Relaxed surfaces of TiCo (Pm-3m)

Miller indices refer to the conventional cell with roughly a = 3.0 Å. A slab's termination, or an adsorbate's site, needn't be the most stable one. Unless it was free, the lattice is the bulk crystal's, which may come from another functional.

A (110) slab with CO2H added as an adsorbate (CCo16HO2Ti16, net moment 4.6 μB), relaxed in RPBE with the first 16 atoms held:
36
Lattice="6.027 4.2617 0 -6.027 4.2617 0 0 0 21.0926" pbc="T T F"
Ti 0 0 6.064
Ti -3.013 4.262 6.064
Ti 0 4.262 6.064
Ti 3.013 4.262 6.064
Co -1.507 2.131 6.354
Co 1.507 2.131 6.354
Co -1.507 6.393 6.354
Co 1.507 6.393 6.354
Ti -3.013 2.131 8.222
Ti 0 2.131 8.222
Ti 3.013 2.131 8.222
Co -4.52 4.262 8.188
Co -1.507 4.262 8.188
Co 1.507 4.262 8.188
Co 4.52 4.262 8.188
Ti 0 6.393 8.222
Co -1.492 2.117 10.409
Ti -3 4.26 10.367
Ti -0.001 4.251 10.363
Ti 3.014 4.251 10.363
Ti 6.013 4.26 10.367
Co -1.521 6.379 10.409
Co 1.507 6.427 10.387
Co 1.507 2.081 10.483
Co -1.497 4.224 12.231
Co 4.51 4.224 12.231
Co 1.507 4.338 12.174
Co -4.52 3.988 12.349
Ti -0.019 6.357 12.529
Ti 3.033 6.357 12.529
Ti 0.02 2.172 12.609
Ti 2.994 2.172 12.608
C -4.519 4.738 14.033
O 1.507 1.818 14.134
O -4.517 4.116 15.243
H -4.517 4.811 15.938

A (110) slab with CO2H added as an adsorbate (CCo16HO2Ti16, net moment 4.7 μB), relaxed in RPBE with the first 16 atoms held:
36
Lattice="6.027 4.2617 0 -6.027 4.2617 0 0 0 21.0926" pbc="T T F"
Ti 0 0 6.064
Ti -3.013 4.262 6.064
Ti 0 4.262 6.064
Ti 3.013 4.262 6.064
Co -1.507 2.131 6.354
Co 1.507 2.131 6.354
Co -1.507 6.393 6.354
Co 1.507 6.393 6.354
Ti -3.013 2.131 8.222
Ti 0 2.131 8.222
Ti 3.013 2.131 8.222
Co -4.52 4.262 8.188
Co -1.507 4.262 8.188
Co 1.507 4.262 8.188
Co 4.52 4.262 8.188
Ti 0 6.393 8.222
Co -1.487 2.142 10.395
Co 1.495 2.075 10.434
Ti -2.997 4.254 10.359
Ti 0.015 4.292 10.371
Ti 3.006 4.272 10.354
Co -1.534 6.393 10.373
Co 1.521 6.447 10.429
Ti -0.016 8.498 10.376
Co -1.489 4.284 12.209
Co 1.519 4.274 12.21
Co 4.48 4.28 12.196
Co -4.524 4.376 12.375
Ti 3.009 2.136 12.497
Ti -0.006 2.153 12.514
Ti 3.044 6.356 12.573
Ti -0.048 6.368 12.701
C -4.549 3.44 14.002
H -2.67 3.774 14.423
O 0.488 7.016 14.497
O -3.337 3.089 14.684

A (110) slab with CO2H added as an adsorbate (CCo16HO2Ti16, net moment 3.7 μB), relaxed in RPBE with the first 16 atoms held:
36
Lattice="6.027 4.2617 0 -6.027 4.2617 0 0 0 21.0926" pbc="T T F"
Ti 0 0 6.064
Ti -3.013 4.262 6.064
Ti 0 4.262 6.064
Ti 3.013 4.262 6.064
Co -1.507 2.131 6.354
Co 1.507 2.131 6.354
Co -1.507 6.393 6.354
Co 1.507 6.393 6.354
Ti -3.013 2.131 8.222
Ti 0 2.131 8.222
Ti 3.013 2.131 8.222
Co -4.52 4.262 8.188
Co -1.507 4.262 8.188
Co 1.507 4.262 8.188
Co 4.52 4.262 8.188
Ti 0 6.393 8.222
Ti 0.002 0.034 10.374
Co -1.507 2.13 10.384
Co 1.545 2.13 10.371
Ti -3.015 4.226 10.374
Ti 0.002 4.226 10.374
Ti 3.012 4.296 10.374
Co -1.507 6.392 10.383
Co 1.469 6.392 10.371
Co -4.52 4.261 12.218
Co -1.507 4.256 12.198
Co 1.507 4.261 12.218
Co 4.52 4.266 12.197
Ti 3.01 2.13 12.467
Ti 0.004 6.392 12.467
Ti -3.011 2.129 12.706
Ti -0.003 2.13 12.706
O -2.639 2.123 14.726
O -0.374 2.124 14.726
C -1.507 2.119 15.307
H -1.507 2.111 16.412

A (110) slab with CO2H added as an adsorbate (CCo16HO2Ti16, net moment 4.5 μB), relaxed in RPBE with the first 16 atoms held:
36
Lattice="6.027 4.2617 0 -6.027 4.2617 0 0 0 21.0926" pbc="T T F"
Ti 0 0 6.064
Ti -3.013 4.262 6.064
Ti 0 4.262 6.064
Ti 3.013 4.262 6.064
Co -1.507 2.131 6.354
Co 1.507 2.131 6.354
Co -1.507 6.393 6.354
Co 1.507 6.393 6.354
Ti -3.013 2.131 8.222
Ti 0 2.131 8.222
Ti 3.013 2.131 8.222
Co -4.52 4.262 8.188
Co -1.507 4.262 8.188
Co 1.507 4.262 8.188
Co 4.52 4.262 8.188
Ti 0 6.393 8.222
Ti 2.952 4.246 10.316
Co -1.518 2.061 10.423
Co 1.53 2.121 10.392
Ti -0.021 4.225 10.418
Ti -5.98 4.28 10.35
Ti -2.979 4.277 10.373
Co 1.495 6.393 10.407
Co -1.488 6.462 10.461
Co 1.463 4.24 12.234
Co -4.393 4.269 12.194
Co -1.495 4.263 12.245
Co 4.446 4.303 12.171
Ti 2.996 6.374 12.474
Ti 3.034 2.17 12.589
Ti 0.02 6.417 12.591
Ti 0.026 1.994 12.767
O -1.375 7.486 13.808
C 4.605 4.683 14.1
O -0.297 1.053 14.461
H 3.738 4.853 14.764
